Relaxed structures: amorphous Ge46Sb19As5Te30

A learned potential made each cell by melting and quenching, and DFT then relaxed it at 0 K.

A cell of the glass, with its volume free (5 As, 46 Ge, 19 Sb and 30 Te atoms), relaxed in r2SCAN+rVV10:
100
Lattice="14.3614 0 0 0 14.3614 0 0 0 14.3614" pbc="T T T"
Te 5.013 5.565 0.42
Sb 8.839 9.301 0.444
Ge 1.267 8.158 0.483
Te 4.498 9.017 0.518
Te 9.651 12.06 0.571
Te 0.215 14.224 0.642
Ge 2.409 4.444 0.71
As 13.038 8.424 0.768
Ge 13.333 10.916 0.989
Ge 5.53 1.936 1.153
Te 13.678 3.746 1.178
Sb 7.842 0.65 1.424
Te 3.755 14.358 1.423
Te 1.309 11.213 2.222
Sb 6.074 12.829 2.203
Ge 11.596 2.423 2.307
Te 10.236 5.623 2.35
Ge 11.628 12.087 2.35
Ge 12.634 0.078 2.499
Te 2.059 6.427 2.546
Ge 12.176 7.161 2.777
Ge 13.984 5.501 3.04
Ge 5.017 2.992 3.366
Te 2.457 2.648 3.707
Te 8.325 8.67 3.656
Sb 8.74 1.979 3.905
Te 5.984 5.29 4.109
Te 4.395 9.934 4.083
Ge 11.071 11.024 4.549
Ge 12.17 8.785 4.609
Ge 5.579 13.636 4.663
Te 0.421 8.469 4.833
Te 13.746 0.091 4.932
As 6.301 1.589 4.923
Sb 9.628 13.723 4.887
Ge 6.805 10.036 5.236
Sb 2.998 13.731 5.313
Sb 8.91 6.26 5.399
Te 13.715 4.488 5.454
Ge 13.117 12.001 5.644
Ge 7.36 12.442 5.781
Ge 1.888 3.968 5.915
Ge 3.178 11.165 6.078
Ge 0.742 10.62 6.248
As 3.228 5.989 6.409
Ge 5.446 4.875 6.691
Te 11.094 7.553 6.704
Te 9.717 3.614 6.75
Ge 5.653 2.343 7.19
Ge 10.542 14.263 7.369
Ge 3.578 0.882 7.505
Ge 7.175 6.576 7.531
Ge 6.558 8.967 7.5
Sb 14.094 7.091 7.714
Ge 4.363 10.065 7.976
Sb 11.949 12.092 8.04
Te 1.582 2.456 8.055
Sb 8.918 10.222 8.091
Sb 12.245 1.861 8.152
Ge 7.357 12.377 8.241
Sb 0.179 9.88 8.746
Sb 2.247 6.071 8.877
Ge 2.561 8.72 8.967
Ge 8.749 14.189 9.027
Ge 7.251 1.814 9.101
Ge 8.851 3.682 9.231
Sb 13.826 13.919 9.24
Ge 5.18 11.953 9.29
Ge 8.512 6.111 9.604
Te 12.921 5.418 9.658
Ge 3.93 14.042 9.662
Ge 10.832 6.858 10.281
Te 10.823 2.507 10.549
Ge 9.703 10.698 10.616
Te 5.167 6.52 10.654
Ge 5.532 1.166 10.76
Sb 11.922 9.291 11.117
Sb 9.712 13.294 11.415
As 4.121 3.057 11.476
Te 2.546 9.49 11.455
Ge 12.437 13.577 11.512
As 2.312 13.664 11.508
Te 0.024 2.757 11.709
Ge 7.474 6.858 11.728
Sb 5.183 10.871 11.72
Sb 7.801 9.544 12.056
Te 6.433 13.916 12.632
Te 13.595 11.405 12.677
Sb 2.324 1.636 12.837
Ge 3.828 7.376 12.807
Te 7.969 3.434 12.899
Te 10.816 5.867 12.879
Te 1.458 6.132 12.989
Ge 13.079 0.948 13.172
Ge 3.929 12.834 13.274
Ge 5.48 3.388 13.495
Ge 11.124 8.416 13.543
Ge 8.24 5.909 13.946
Te 10.83 1.66 14.212
Ge 2.513 10.723 14.25

A cell of the glass, with its volume free (5 As, 46 Ge, 19 Sb and 30 Te atoms), relaxed in r2SCAN+rVV10:
100
Lattice="14.2896 0 0 0 14.2896 0 0 0 14.2896" pbc="T T T"
Ge 13.376 11.664 0.023
Ge 7.599 6.059 0.221
Te 12.303 0.313 0.518
Te 5.474 4.443 0.613
Sb 9.053 11.478 0.757
Te 0.484 4.189 0.9
Ge 7.261 8.48 0.956
Ge 12.476 2.855 1.191
Ge 9.592 5.342 1.468
Te 4.739 9.103 1.526
Te 6.691 12.865 1.451
Ge 2.856 2.832 1.768
Sb 2.879 12.577 1.837
Te 8.386 1.492 1.903
Sb 12.857 8.12 2.137
Te 0.623 10.976 2.215
Ge 10.36 7.381 2.618
Ge 8.932 9.509 2.707
Te 1.397 0.711 2.769
Sb 2.38 6.662 2.892
Ge 14.115 5.911 2.975
Sb 9.424 3.621 3.51
Ge 11.935 2.647 3.57
Te 5.374 1.456 3.771
Ge 2.994 4.259 3.872
Sb 6.74 6.044 3.938
Te 11.036 10.952 3.924
Ge 5.47 8.435 3.966
Ge 12.153 0.207 4.216
Sb 6.427 12.627 4.369
Ge 7.263 10.054 4.516
Sb 3.547 12.007 4.602
Ge 13.381 4.285 4.709
Ge 3.132 0.393 4.772
Sb 9.401 14.268 4.754
Ge 10.432 6.98 5.054
Ge 4.92 4.718 5.348
Sb 3.127 8.219 5.256
Sb 14.014 8.972 5.388
Ge 1.342 3.798 5.609
Ge 11.402 9.117 5.756
Ge 6.068 2.599 6.088
Ge 8.21 6.787 6.053
Ge 8.604 2.156 6.225
Ge 11.794 5.303 6.263
Te 0.215 11.532 6.605
Te 12.712 1.145 6.705
Ge 7.796 9.112 6.739
As 9.989 12.549 6.695
Te 2.215 1.632 6.919
As 4.01 6.368 6.969
Ge 1.701 5.55 7.324
Te 5.76 12.833 7.446
Ge 0.378 7.639 7.648
Ge 2.622 10.542 7.648
Sb 10.447 3.517 7.693
Sb 10.094 9.786 8.004
Ge 5.378 1.174 8.131
Ge 11.642 13.587 8.223
Ge 8.236 12.959 8.33
Sb 8.315 5.47 8.367
As 12.56 6.452 8.362
Te 5.887 9.38 8.544
Te 8.108 1.226 8.893
Ge 10.285 7.286 9.04
Sb 12.947 11.359 9.133
Te 2.744 12.933 9.128
As 1.319 9.104 9.347
Ge 5.414 6.828 9.364
Te 1.561 4.537 9.755
Sb 13.005 4.47 10.166
Ge 11.034 0.624 10.289
Ge 3.174 7.845 10.384
Ge 0.469 12.943 10.365
Sb 8.517 11.382 10.475
Te 13.768 1.127 10.56
Ge 4.587 0.963 10.735
Te 6.223 3.195 10.93
Te 3.75 10.203 11.59
Te 10.935 12.516 11.6
Te 10.497 7.624 11.712
Te 6.636 13.185 11.687
Sb 8.26 5.572 11.916
Te 6.166 7.422 11.941
Ge 2.837 2.161 12.171
Sb 4.192 4.674 12.286
Te 10.005 2.667 12.404
Ge 12.377 5.877 12.513
Te 13.899 9.615 12.51
Te 2.086 6.85 12.758
Te 1.217 12.851 12.956
Ge 0.565 1.269 13.131
As 7.797 9.847 13.267
Ge 5.705 11.298 13.443
Ge 6.724 2.228 13.714
Ge 2.208 9.436 13.694
Ge 9.756 0.315 13.906
Te 4.397 0.738 13.853
Ge 13.883 7.335 13.902
Ge 11.107 4.333 14.055

A cell of the glass, with its volume free (5 As, 46 Ge, 19 Sb and 30 Te atoms), relaxed in r2SCAN+rVV10:
100
Lattice="14.3589 0 0 0 14.3589 0 0 0 14.3589" pbc="T T T"
Te 8.658 8.744 0.087
Te 10.039 12.35 0.094
Sb 12.5 9.919 0.178
As 4.635 9.982 0.182
Te 13.389 4.01 0.646
Ge 10.858 0.424 0.678
As 4.442 1.876 0.696
Ge 9.951 4.523 0.856
Te 13.483 7.402 1.054
Sb 6.527 12.541 1.19
Te 7.25 4.732 1.406
Sb 0.617 11.083 1.375
Te 3.118 5.372 1.638
Ge 2.813 0.299 1.689
Te 13.294 0.255 1.735
Sb 7.305 1.015 1.654
Sb 4.669 8.552 2.424
Ge 7.342 8.856 2.493
Ge 11.429 9.783 2.629
Ge 9.859 11.662 2.677
Ge 9.727 0.831 2.826
Ge 3.946 3.113 2.777
Te 10.53 7.223 2.847
Sb 0.86 8.704 2.964
Ge 13.276 2.766 3.059
Sb 4.624 13.344 3.178
Te 10.435 3.356 3.316
As 7.552 11.22 3.305
Sb 3.168 10.931 3.431
Te 1.882 1.785 3.767
Ge 8.045 6.869 3.884
Te 14.222 5.599 4.149
Ge 10.916 13.396 4.105
Ge 13.436 13.496 4.245
Te 5.848 2.777 4.559
Sb 13.145 9.771 4.715
Ge 12.235 7.187 4.858
Te 3.489 6.395 5.306
Te 12.886 1.445 5.744
Ge 7.773 13.941 5.763
Te 2.466 11.453 6.091
Ge 1.129 6.194 6.373
Sb 8.287 7.825 6.429
Sb 5.842 9.282 6.446
Ge 4.672 1.265 6.475
Te 10.111 10.572 6.528
Ge 10.124 13.282 6.455
Sb 7.38 5.008 6.844
Te 11.38 5.786 6.899
Ge 4.41 13.045 6.892
Ge 4.759 5.306 7.325
As 0.379 8.385 7.268
Sb 6.802 11.872 7.256
As 12.411 13.687 7.28
Te 0.981 3.852 7.662
Te 6.974 1.164 7.834
Ge 3.641 3.141 7.911
Ge 12.61 7.567 8.34
Te 1.459 0.184 8.462
Ge 11.402 9.741 8.661
Ge 6.058 8.643 9.054
Te 10.856 2.761 9.243
Te 13.428 11.308 9.218
Ge 3.666 13.306 9.222
Sb 3.921 7.084 9.286
Ge 1.812 8.856 9.336
Ge 12.133 0.495 9.409
Ge 8.744 12.166 9.556
Te 7.382 4.609 9.662
Sb 8.264 7.325 10.001
Ge 3.038 11.031 10.001
Sb 1.025 4.817 10.38
Ge 13.275 6.528 10.435
Te 3.69 2.685 10.547
Ge 14.338 0.523 10.564
Te 9.828 9.957 10.737
Ge 5.246 10.159 10.77
Ge 5.325 0.018 10.866
Te 10.656 13.682 11.214
Sb 0.045 8.73 11.407
Ge 14.082 2.792 11.504
Te 6.866 12.071 11.556
Ge 11.61 3.237 11.714
Ge 12.365 11.61 11.787
Ge 3.686 6.809 11.896
Te 11.346 5.843 12.051
Ge 2.085 11.693 12.172
Ge 4.514 4.542 12.316
Ge 0.049 13.115 12.339
Ge 7.366 7.289 12.645
Ge 5.255 8.533 12.641
Sb 7.156 4.548 12.943
Te 3.755 13.587 13.023
Te 7.971 1.157 13.18
Sb 1.534 7.321 13.417
Ge 10.237 2.433 13.715
Ge 0.786 2.644 13.689
Ge 2.235 9.912 13.941
Ge 3.033 3.608 14.043
Ge 0.978 0.202 14.257

A cell of the glass, with its volume free (5 As, 46 Ge, 19 Sb and 30 Te atoms), relaxed in r2SCAN+rVV10:
100
Lattice="14.256 0 0 0 14.256 0 0 0 14.256" pbc="T T T"
Ge 7.428 4.474 0.072
Ge 2.424 4.701 0.091
Ge 2.401 1.094 0.222
Ge 5.892 2.566 0.18
As 8.784 13.45 0.304
Ge 13.791 7.484 0.518
Te 4.826 12.821 0.455
Ge 6.741 0.337 1.117
Te 0.634 2.954 1.183
Te 9.321 3.121 1.213
Te 11.309 7.363 1.343
Ge 7.18 6.53 1.458
Ge 4.267 9.144 1.875
Ge 1.214 11.668 1.93
Ge 2.75 5.746 2.285
Sb 6.142 10.977 2.289
Ge 2.622 13.75 2.36
Ge 1.016 7.557 2.477
Ge 9.833 13.72 2.548
Te 4.918 2.751 2.592
Ge 4.923 6.854 2.57
Te 12.503 14.056 2.759
Ge 2.192 9.659 3.023
Sb 13.141 11.29 3.192
Te 9.666 11.27 3.347
Te 11.734 3.662 3.525
Ge 8.799 6.699 3.467
Ge 6.195 0.562 3.665
Sb 2.021 3.45 3.676
Ge 11.397 6.859 3.914
Sb 4.607 12.572 4.16
As 8.835 0.835 4.443
Te 7.692 4.565 4.448
Ge 13.93 6.751 4.402
Te 1.399 0.545 4.59
Te 7.316 8.648 4.647
Ge 13.972 4.319 4.655
Ge 5.8 6.451 4.96
Ge 11.035 1.954 5.45
Ge 1.981 9.686 5.485
Ge 12.913 0.229 5.576
Te 10.919 9.139 5.707
Sb 8.7 12.695 5.745
Te 4.952 1.948 5.86
Sb 0.174 11.739 5.864
As 4.208 9.199 6.349
Ge 0.469 7.941 6.416
Ge 7.484 2.275 6.833
Sb 5.404 11.562 6.863
Ge 13.996 3.955 7.037
Ge 13.101 9.71 7.064
Sb 2.411 4.433 7.223
Ge 8.59 9.316 7.165
Te 11.131 12.939 7.201
Ge 5.885 6.189 7.547
Sb 10.429 3.371 7.684
Sb 12.111 5.817 7.677
Ge 14.102 1.592 7.894
Te 8.456 6.752 7.998
Te 3.153 12.767 8.241
Te 7.282 14.082 8.198
Ge 1.424 6.647 8.356
Sb 4.018 7.901 8.732
Sb 4.579 1.151 8.769
Te 6.342 3.852 8.785
Te 2.051 2.668 9.43
Ge 12.591 10.226 9.423
Ge 9.743 0.092 9.465
Te 12.078 2.038 9.644
Ge 13.614 6.348 9.833
Sb 9.898 10.292 9.751
Sb 6.412 9.193 9.994
Sb 13.574 12.594 10.1
Te 1.89 9.462 10.283
Sb 9.815 4.463 10.887
Ge 3.694 12.329 10.881
Ge 12.992 8.448 11.063
As 9.462 12.496 11.248
Te 8.419 1.895 11.387
Sb 13.905 4.265 11.44
Te 10.375 8.027 11.425
Te 5.121 0.135 11.56
Te 4.312 6.052 11.641
Ge 1.391 12.274 11.818
As 7.414 4.956 11.927
Ge 6.68 7.328 11.926
Ge 11.764 12.749 12.107
Sb 5.346 10.684 12.206
Te 1.005 0.558 12.267
Ge 2.434 7.752 12.281
Sb 3.774 2.836 12.856
Te 11.602 4.727 13.026
Ge 0.779 6.059 13.137
Te 12.174 0.908 13.163
Ge 13.69 9.453 13.307
Ge 9.65 1.272 13.639
Ge 3.455 9.442 13.753
Ge 1.398 10.855 13.841
Te 7.442 8.614 14.126
Te 11.689 10.95 14.05

A cell of the glass, with its volume free (5 As, 46 Ge, 19 Sb and 30 Te atoms), relaxed in r2SCAN+rVV10:
100
Lattice="14.2531 0 0 0 14.2531 0 0 0 14.2531" pbc="T T T"
Ge 0.882 11.206 0.231
Ge 4.821 11.883 0.448
Ge 1.112 0.419 0.479
Ge 3.488 3.647 0.643
Te 12.942 13.199 0.886
Sb 6.199 4.472 1.045
Te 13.487 6.795 0.979
Ge 5.023 9.347 1.31
Te 10.038 5.012 1.433
Sb 12.236 9.254 1.477
Te 10.346 0.753 1.656
Te 2.595 12.703 1.769
Ge 6.563 13.167 1.8
Ge 8.726 11.803 1.919
Ge 5.442 6.866 2.179
Te 2.908 6.178 2.301
Ge 1.28 8.358 2.315
Ge 7.754 1.099 2.434
Ge 14.19 3.864 2.48
Te 7.829 9.352 2.456
Te 3.53 2.122 3.108
Te 0.629 1.33 3.235
Sb 11.631 3.835 3.504
Te 6.445 3.148 3.584
Te 3.742 9.959 3.741
Te 10.664 12.046 3.735
Sb 10.945 8.706 4.064
Sb 5.54 12.554 4.268
Te 14.129 11.565 4.424
Ge 2.461 4.316 4.525
Ge 12.027 6.26 4.691
Ge 5.888 6.897 4.663
Te 8.46 6.309 4.91
Te 7.769 0.098 5.001
Te 0.275 7.114 4.968
Sb 7.327 10.455 5.04
Ge 13.18 9.4 5.529
Ge 5.191 8.991 5.791
Sb 11.42 1.733 6.043
Sb 2.117 12.207 5.974
Ge 9.291 12.232 6.025
Te 4.51 5.164 6.063
Te 2.27 2.351 6.661
Sb 8.764 2.792 6.827
Ge 11.663 5.862 7.116
Te 2.029 9.682 7.376
Ge 12.522 3.616 7.545
Sb 5.023 2.072 7.601
Sb 9.047 5.581 7.594
Te 10.101 9.384 7.556
Ge 1.313 6.563 7.714
Ge 0.708 4.063 7.935
Ge 12.723 9.404 8.04
Te 0.695 13.742 8
Sb 12.056 13.813 8.032
Ge 6.092 7.492 8.398
Te 6.001 11.783 8.423
Ge 4.562 9.551 8.642
Ge 13.217 7.065 8.657
As 3.674 0.397 9.279
Ge 9.19 2.221 9.377
Ge 1.386 11.492 9.574
As 13.124 11.232 9.715
Ge 11.48 3.095 9.752
Ge 5.314 3.526 9.847
Sb 9.253 13.83 9.784
Ge 4.889 5.937 9.96
Sb 9.317 10.128 10.181
Te 2.296 6.28 10.327
Sb 13.019 1.055 10.432
Ge 7.538 8.109 10.354
Ge 5.257 13.283 10.467
Sb 1.224 3.597 10.658
Ge 3.521 2.227 10.93
Ge 7.566 3.346 10.909
Ge 12.816 6.79 11.135
Te 3.582 9.712 11.12
Ge 11.21 4.956 11.365
Sb 8.677 5.869 11.477
Ge 7.331 14.013 11.594
As 11.258 8.766 11.671
Ge 10.983 0.007 11.774
As 13.113 10.328 12.038
Te 1.421 12.867 12.231
Ge 3.967 12.105 12.261
Te 5.06 6.025 12.652
Te 7.447 11.605 12.717
Ge 0.459 7.193 12.787
Sb 6.358 8.524 12.766
Ge 11.741 12.253 12.986
Sb 7.378 1.937 13.221
Ge 1.279 4.689 13.198
Te 3.895 1.352 13.35
Ge 10.041 1.636 13.449
Ge 11.147 3.842 13.596
As 8.418 7.115 13.943
Ge 10.224 8.804 13.937
Ge 9.714 11.23 13.996
Te 13.584 2.993 14.16
Te 2.584 8.974 14.207

A cell of the glass, with its volume free (5 As, 46 Ge, 19 Sb and 30 Te atoms), relaxed in r2SCAN+rVV10:
100
Lattice="14.4246 0 0 0 14.4246 0 0 0 14.4246" pbc="T T T"
Ge 8.938 5.8 0.055
Ge 7.857 3.55 0.23
Sb 13.939 7.451 0.203
Te 12.469 3.471 0.64
Ge 11.67 8.827 0.69
Te 6.838 10.889 0.652
Ge 6.364 13.558 0.855
Ge 9.388 1.821 1.009
Ge 0.904 11.14 1.141
Te 1.994 4.93 1.571
Sb 3.848 14.148 1.671
Ge 13.854 5.307 1.895
Te 10.437 6.8 1.945
Sb 5.856 3.924 2.01
Ge 3.156 11.581 1.988
Ge 8.016 0.296 2.29
Te 0.891 8.739 2.253
Ge 13.305 0.125 2.385
Sb 11.326 10.971 2.397
Ge 2.59 2.551 2.7
Ge 13.766 12.167 2.73
Sb 10.685 3.166 2.843
Ge 6.485 1.781 3.539
Te 4.017 7.731 3.539
Sb 7.946 8.872 3.546
Ge 0.378 1.724 3.553
Ge 11.447 0.783 3.911
Sb 7.874 5.074 3.907
Ge 3.998 10.327 3.951
As 12.778 5.418 4.113
Te 9.4 13.5 4.13
Sb 6.503 11.248 4.349
Sb 4.868 14.271 4.375
Sb 12.155 9.197 4.535
As 6.272 7.236 4.82
Ge 0.308 12.216 4.985
Ge 13.813 3.4 5.097
Te 3.232 3.662 5.118
Ge 0.866 0.188 5.459
Te 0.192 6.755 5.461
Ge 9.745 8.8 5.536
Te 7.707 2.852 5.605
Ge 2.236 10.798 5.659
Sb 11.797 2.07 6.233
Ge 12.842 11.151 6.217
Sb 3.233 1.073 6.4
Te 9.805 6.271 6.413
Ge 1.015 4.503 6.742
Ge 6.118 8.14 7.148
As 1.721 8.872 7.109
Sb 6.519 10.852 7.177
Ge 9.125 10.402 7.323
Sb 10.805 12.477 7.299
Te 3.403 12.347 7.404
Te 13.678 0.486 7.578
Ge 14.128 9.995 7.941
Ge 8.142 7.138 8.232
Te 5.211 4.645 8.254
Ge 4.135 7.148 8.383
Te 12.274 8.262 8.837
Te 12.934 4.358 8.907
Ge 2.841 10.193 9.104
Te 5.806 0.911 9.218
Te 2.091 2.558 9.331
Te 10.06 1.256 9.415
Ge 8.85 9.174 9.427
As 7.283 5.387 9.718
Te 0.539 11.588 9.805
Sb 11.658 12.286 10.072
Ge 13.937 2.198 10.32
Ge 5.156 11.325 10.266
Te 1.583 7.362 10.477
Ge 6.762 13.288 10.503
Ge 9.285 13.429 10.546
Ge 10.918 9.753 10.6
Ge 3.5 0.653 10.742
Sb 13.353 6.328 10.824
Te 5.586 7.144 10.81
Ge 6.843 9.529 10.903
Ge 2.801 4.34 11.325
Sb 10.291 2.811 11.7
Sb 7.388 2.933 12.079
Te 10.045 6.403 12.166
Te 3.807 12.344 12.439
Te 0.297 3.941 12.491
Ge 1.047 8.892 12.622
Te 0.58 0.024 12.896
Sb 7.044 0.136 12.887
Ge 10.405 8.895 12.943
Te 4.028 2.328 12.954
Ge 0.616 11.537 13.022
As 9.359 13.337 12.991
Ge 7.895 9.208 13.143
Ge 10.658 0.899 13.533
Te 3.517 8.338 13.494
Te 12.346 11.824 13.552
Ge 1.637 2.263 14.314
Ge 12.807 14.34 14.331
Te 6.724 7.187 14.422
Ge 4.222 10.67 14.389
